Relaxed surfaces of Li2ZnPtTi2O8 (P212121)

Miller indices refer to the conventional cell with roughly a = 8.4 Å, b = 8.4 Å, c = 8.4 Å. A slab's termination, or an adsorbate's site, needn't be the most stable one. Unless it was free, the lattice is the bulk crystal's, which may come from another functional.

A (010) slab with H2O added as an adsorbate (2 H, 8 Li, 33 O, 4 Pt, 8 Ti and 4 Zn atoms), relaxed in r2SCAN with the first 15 atoms held:
59
Lattice="8.3845 0 0 0 8.4121 0 0 0 22.9871" pbc="T T F"
Li 2.785 6.808 6.55
O 4.819 7.054 6.839
O 1.213 3.075 6.941
O 4.911 3.492 6.865
O 3.097 1.242 7.065
O 7.099 5.383 7.135
Li 7.402 7.297 7.06
O 7.484 0.955 7.238
Pt 1.115 1.122 7.211
O 3.012 5.112 7.224
Ti 3.186 3.17 7.335
Ti 5.318 5.336 7.268
O 1.111 7.503 7.308
Zn 8.339 4.181 7.974
Zn 4.222 8.374 8.101
Ti 7.186 1.033 9.022
O 0.94 0.909 9.135
O 5.113 5.238 9.122
O 7.324 2.972 9.229
O 3.222 3.237 9.158
Pt 3.11 5.269 9.237
O 1.07 5.353 9.241
Ti 0.886 7.23 9.177
O 7.467 7.495 9.222
O 5.338 1.007 9.292
Li 5.27 3.244 9.26
O 3.023 7.288 9.353
Li 6.251 6.339 10.233
Li 2.083 2.111 10.266
O 7.217 1.14 11.151
O 5.265 3.044 11.249
Li 1.078 5.184 11.235
O 1.158 7.408 11.201
O 3.268 0.922 11.274
Ti 5.078 1.146 11.315
Pt 7.299 3.158 11.252
O 7.399 5.19 11.312
O 3.139 5.449 11.265
O 0.92 3.194 11.361
O 5.151 7.512 11.388
Ti 3.014 7.376 11.48
Zn 0.022 0.031 12.39
Zn 4.156 4.214 12.484
Ti 7.357 5.278 13.129
O 5.253 0.948 13.213
Ti 1.096 3.106 13.213
O 7.2 3.324 13.27
Pt 5.237 7.341 13.348
O 3.224 7.495 13.298
Li 3.161 1.17 13.366
O 2.88 3.072 13.362
O 7.246 7.189 13.41
O 0.622 1.376 13.636
O 0.697 4.96 13.614
O 5.38 5.329 13.559
Li 6.962 1.612 13.907
H 5.095 6.039 15.272
O 5.034 7.012 15.444
H 4.082 7.174 15.553

A (010) slab with H2O added as an adsorbate (2 H, 8 Li, 33 O, 4 Pt, 8 Ti and 4 Zn atoms), relaxed in r2SCAN with the first 15 atoms held:
59
Lattice="8.3845 0 0 0 8.4121 0 0 0 22.9871" pbc="T T F"
Li 2.785 6.808 6.55
O 4.819 7.054 6.839
O 1.213 3.075 6.941
O 4.911 3.492 6.865
O 3.097 1.242 7.065
O 7.099 5.383 7.135
Li 7.402 7.297 7.06
O 7.484 0.955 7.238
Pt 1.115 1.122 7.211
O 3.012 5.112 7.224
Ti 3.186 3.17 7.335
Ti 5.318 5.336 7.268
O 1.111 7.503 7.308
Zn 8.339 4.181 7.974
Zn 4.222 8.374 8.101
Ti 7.181 1.034 9.024
O 0.934 0.902 9.132
O 5.115 5.24 9.125
O 7.326 2.972 9.241
O 3.232 3.234 9.158
Pt 3.111 5.266 9.233
O 1.072 5.353 9.238
Ti 0.873 7.23 9.179
O 7.455 7.488 9.214
O 5.336 1.005 9.301
Li 5.281 3.252 9.266
O 3.024 7.283 9.349
Li 2.089 2.099 10.241
Li 6.282 6.31 10.23
O 3.257 0.924 11.244
O 7.223 1.13 11.159
Li 1.091 5.184 11.238
O 3.134 5.456 11.249
O 1.127 7.425 11.199
Ti 5.055 1.184 11.329
O 5.3 3.062 11.269
Pt 7.336 3.141 11.27
O 0.958 3.181 11.349
O 7.434 5.177 11.335
O 5.137 7.517 11.369
Ti 2.968 7.394 11.459
Zn 0 0.096 12.439
Zn 4.189 4.291 12.468
O 5.211 0.903 13.188
Ti 1.213 3.098 13.189
Ti 7.429 5.242 13.152
O 3.308 7.423 13.239
O 2.983 3.095 13.335
O 7.311 3.26 13.296
Pt 5.315 7.29 13.29
Li 3.04 1.092 13.416
O 7.309 7.164 13.441
O 5.456 5.332 13.547
O 0.987 1.298 13.588
O 0.78 4.948 13.577
Li 6.357 1.949 14.233
H 8.34 1.117 14.872
O 7.528 1.057 15.453
H 7.414 0.11 15.57

A (010) slab with H2O added as an adsorbate (2 H, 8 Li, 33 O, 4 Pt, 8 Ti and 4 Zn atoms), relaxed in r2SCAN with the first 15 atoms held:
59
Lattice="8.3845 0 0 0 8.4121 0 0 0 22.9871" pbc="T T F"
Li 2.785 6.808 6.55
O 4.819 7.054 6.839
O 1.213 3.075 6.941
O 4.911 3.492 6.865
O 3.097 1.242 7.065
O 7.099 5.383 7.135
Li 7.402 7.297 7.06
O 7.484 0.955 7.238
Pt 1.115 1.122 7.211
O 3.012 5.112 7.224
Ti 3.186 3.17 7.335
Ti 5.318 5.336 7.268
O 1.111 7.503 7.308
Zn 8.339 4.181 7.974
Zn 4.222 8.374 8.101
Ti 7.194 1.032 9.023
O 0.942 0.909 9.133
O 5.109 5.236 9.122
O 3.224 3.24 9.16
Pt 3.106 5.274 9.231
O 1.065 5.35 9.244
Ti 0.895 7.23 9.184
O 7.468 7.5 9.229
O 5.343 1.023 9.275
O 7.327 2.976 9.257
Li 5.272 3.235 9.27
O 3.013 7.293 9.339
Li 2.088 2.09 10.246
Li 6.237 6.352 10.232
O 7.228 1.136 11.145
O 1.17 7.413 11.196
O 3.275 0.94 11.278
Ti 5.088 1.079 11.293
O 5.285 3.02 11.259
Pt 7.307 3.153 11.277
Li 1.098 5.189 11.252
O 7.372 5.185 11.34
O 3.132 5.447 11.259
O 5.104 7.51 11.341
O 0.936 3.171 11.355
Ti 3.038 7.39 11.501
Zn 0.018 0.022 12.38
Zn 4.078 4.128 12.357
Ti 7.466 5.297 13.147
O 5.297 0.944 13.215
Ti 1.109 3.069 13.195
O 7.24 3.361 13.324
O 3.225 7.543 13.309
Li 3.227 1.157 13.432
O 2.89 3.043 13.392
O 7.241 7.167 13.394
Pt 5.234 7.377 13.389
O 0.802 5.013 13.469
O 0.605 1.368 13.627
O 5.273 5.312 13.568
Li 6.966 1.618 13.988
H 5.037 5.234 14.51
O 5.299 7.268 15.362
H 4.403 7.468 15.658

A (010) slab with NH3 added as an adsorbate (3 H, 8 Li, 1 N, 32 O, 4 Pt, 8 Ti and 4 Zn atoms), relaxed in r2SCAN with the first 15 atoms held:
60
Lattice="8.3845 0 0 0 8.4121 0 0 0 22.9871" pbc="T T F"
Li 2.785 6.808 6.55
O 4.819 7.054 6.839
O 1.213 3.075 6.941
O 4.911 3.492 6.865
O 3.097 1.242 7.065
O 7.099 5.383 7.135
Li 7.402 7.297 7.06
O 7.484 0.955 7.238
Pt 1.115 1.122 7.211
O 3.012 5.112 7.224
Ti 3.186 3.17 7.335
Ti 5.318 5.336 7.268
O 1.111 7.503 7.308
Zn 8.339 4.181 7.974
Zn 4.222 8.374 8.101
Ti 7.193 1.033 9.025
O 0.939 0.901 9.134
O 5.112 5.238 9.12
O 7.333 2.97 9.247
O 3.221 3.233 9.159
O 1.073 5.343 9.244
Pt 3.111 5.264 9.235
Ti 0.88 7.216 9.173
O 7.461 7.492 9.216
O 5.34 1.01 9.297
Li 5.279 3.256 9.261
O 3.028 7.284 9.345
Li 6.26 6.326 10.199
Li 2.06 2.126 10.293
O 7.22 1.139 11.159
O 1.15 7.408 11.179
O 3.263 0.933 11.274
Ti 5.065 1.202 11.307
O 5.264 3.073 11.255
Pt 7.319 3.158 11.269
Li 1.107 5.146 11.299
O 7.391 5.191 11.273
O 3.148 5.45 11.259
O 0.921 3.174 11.425
O 5.126 7.526 11.352
Ti 2.994 7.38 11.463
Zn 0.045 0.032 12.369
Zn 4.158 4.246 12.504
Ti 7.394 5.281 13.083
O 5.281 0.927 13.179
Ti 1.137 3.099 13.333
O 7.257 3.342 13.306
Pt 5.296 7.306 13.274
O 3.279 7.465 13.253
Li 3.171 1.129 13.353
O 2.924 3.058 13.381
O 0.759 5.063 13.438
O 7.275 7.198 13.427
O 0.663 1.337 13.619
O 5.406 5.357 13.553
Li 6.986 1.6 13.828
N 1.113 3.43 15.623
H 1.698 4.253 15.719
H 0.21 3.65 16.029
H 1.524 2.669 16.151

A (010) slab with NH3 added as an adsorbate (3 H, 8 Li, 1 N, 32 O, 4 Pt, 8 Ti and 4 Zn atoms), relaxed in r2SCAN with the first 15 atoms held:
60
Lattice="8.3845 0 0 0 8.4121 0 0 0 22.9871" pbc="T T F"
Li 2.785 6.808 6.55
O 4.819 7.054 6.839
O 1.213 3.075 6.941
O 4.911 3.492 6.865
O 3.097 1.242 7.065
O 7.099 5.383 7.135
Li 7.402 7.297 7.06
O 7.484 0.955 7.238
Pt 1.115 1.122 7.211
O 3.012 5.112 7.224
Ti 3.186 3.17 7.335
Ti 5.318 5.336 7.268
O 1.111 7.503 7.308
Zn 8.339 4.181 7.974
Zn 4.222 8.374 8.101
Ti 7.193 1.03 9.022
O 0.943 0.91 9.133
O 5.109 5.233 9.121
O 3.224 3.238 9.16
Pt 3.106 5.273 9.23
O 1.065 5.351 9.242
Ti 0.896 7.23 9.184
O 7.468 7.503 9.23
O 5.343 1.027 9.276
O 7.327 2.976 9.255
Li 5.27 3.228 9.272
O 3.01 7.292 9.335
Li 2.09 2.089 10.245
Li 6.228 6.357 10.222
O 7.23 1.141 11.153
Li 1.102 5.192 11.246
O 1.172 7.411 11.196
O 3.274 0.942 11.286
Ti 5.087 1.063 11.297
O 5.289 3.014 11.26
O 0.939 3.177 11.349
Pt 7.308 3.158 11.271
O 7.374 5.196 11.327
O 3.135 5.441 11.258
O 5.097 7.515 11.324
Ti 3.05 7.382 11.5
Zn 0.032 0.018 12.381
Zn 4.086 4.125 12.361
Ti 7.462 5.304 13.132
O 5.294 0.945 13.234
Ti 1.11 3.08 13.188
O 7.245 3.375 13.316
O 3.227 7.536 13.306
Li 3.219 1.152 13.418
O 2.887 3.044 13.393
O 7.251 7.178 13.435
Pt 5.239 7.373 13.415
O 0.799 5.019 13.464
O 0.599 1.377 13.626
O 5.286 5.303 13.561
Li 6.975 1.641 13.904
H 5.068 5.246 14.512
N 5.236 7.16 15.407
H 6.058 7.623 15.787
H 4.429 7.658 15.775

A (010) slab with NH3 added as an adsorbate (3 H, 8 Li, 1 N, 32 O, 4 Pt, 8 Ti and 4 Zn atoms), relaxed in r2SCAN with the first 15 atoms held:
60
Lattice="8.3845 0 0 0 8.4121 0 0 0 22.9871" pbc="T T F"
Li 2.785 6.808 6.55
O 4.819 7.054 6.839
O 1.213 3.075 6.941
O 4.911 3.492 6.865
O 3.097 1.242 7.065
O 7.099 5.383 7.135
Li 7.402 7.297 7.06
O 7.484 0.955 7.238
Pt 1.115 1.122 7.211
O 3.012 5.112 7.224
Ti 3.186 3.17 7.335
Ti 5.318 5.336 7.268
O 1.111 7.503 7.308
Zn 8.339 4.181 7.974
Zn 4.222 8.374 8.101
Ti 7.188 1.033 9.021
O 0.942 0.91 9.135
O 5.112 5.236 9.122
O 7.327 2.97 9.226
O 3.22 3.236 9.157
Pt 3.109 5.268 9.234
O 1.07 5.354 9.236
Ti 0.889 7.233 9.179
O 7.468 7.497 9.226
O 5.34 1.008 9.291
Li 5.269 3.24 9.261
O 3.022 7.288 9.349
Li 6.239 6.348 10.232
Li 2.082 2.114 10.269
O 7.216 1.141 11.162
O 5.264 3.033 11.246
Pt 7.296 3.162 11.248
Li 1.074 5.188 11.217
O 1.164 7.406 11.201
O 3.265 0.926 11.277
Ti 5.073 1.126 11.311
O 7.406 5.199 11.302
O 3.131 5.439 11.265
O 0.918 3.205 11.369
O 5.126 7.501 11.389
Ti 3.032 7.363 11.485
Zn 0.044 0.031 12.389
Zn 4.162 4.209 12.478
Ti 7.341 5.287 13.117
O 5.245 0.962 13.227
Ti 1.094 3.123 13.222
Li 3.152 1.173 13.335
O 7.187 3.342 13.26
O 3.226 7.506 13.299
O 2.876 3.08 13.374
O 7.259 7.204 13.446
Pt 5.242 7.353 13.379
O 5.391 5.335 13.527
O 0.606 1.388 13.648
O 0.679 4.957 13.65
Li 6.968 1.626 13.812
N 5.2 7.189 15.43
H 5.092 6.182 15.558
H 4.402 7.671 15.83
H 6.064 7.497 15.864

A (010) slab (8 Li, 32 O, 4 Pt, 8 Ti and 4 Zn atoms), relaxed in r2SCAN with the first 15 atoms held:
56
Lattice="8.3845 0 0 0 8.4121 0 0 0 22.9871" pbc="T T F"
Li 2.785 6.808 6.55
O 4.819 7.054 6.839
O 1.213 3.075 6.941
O 4.911 3.492 6.865
O 3.097 1.242 7.065
O 7.099 5.383 7.135
Li 7.402 7.297 7.06
O 7.484 0.955 7.238
Pt 1.115 1.122 7.211
O 3.012 5.112 7.224
Ti 3.186 3.17 7.335
Ti 5.318 5.336 7.268
O 1.111 7.503 7.308
Zn 8.339 4.181 7.974
Zn 4.222 8.374 8.101
Ti 7.183 1.036 9.023
O 0.938 0.904 9.134
O 5.113 5.239 9.123
O 7.325 2.972 9.229
O 3.222 3.234 9.158
Pt 3.111 5.266 9.238
O 1.071 5.351 9.242
Ti 0.879 7.229 9.174
O 7.461 7.489 9.217
O 5.335 1.008 9.298
Li 5.273 3.253 9.258
O 3.026 7.285 9.352
Li 6.276 6.312 10.225
Li 2.084 2.106 10.269
O 7.218 1.135 11.144
Li 1.08 5.165 11.236
O 1.142 7.412 11.197
O 3.27 0.927 11.275
Ti 5.071 1.19 11.319
O 5.262 3.068 11.25
Pt 7.302 3.153 11.256
O 7.415 5.186 11.336
O 3.133 5.445 11.265
O 0.919 3.177 11.372
O 5.129 7.514 11.362
Ti 2.989 7.381 11.473
Zn 0.029 0.046 12.397
Zn 4.148 4.237 12.519
O 5.301 0.916 13.188
Ti 1.127 3.083 13.227
Ti 7.379 5.247 13.158
O 7.198 3.31 13.27
Pt 5.306 7.298 13.284
O 3.292 7.464 13.258
Li 3.221 1.121 13.438
O 2.908 3.031 13.354
O 7.288 7.176 13.431
O 5.406 5.343 13.55
O 0.721 4.925 13.628
O 0.618 1.369 13.66
Li 6.975 1.616 13.943
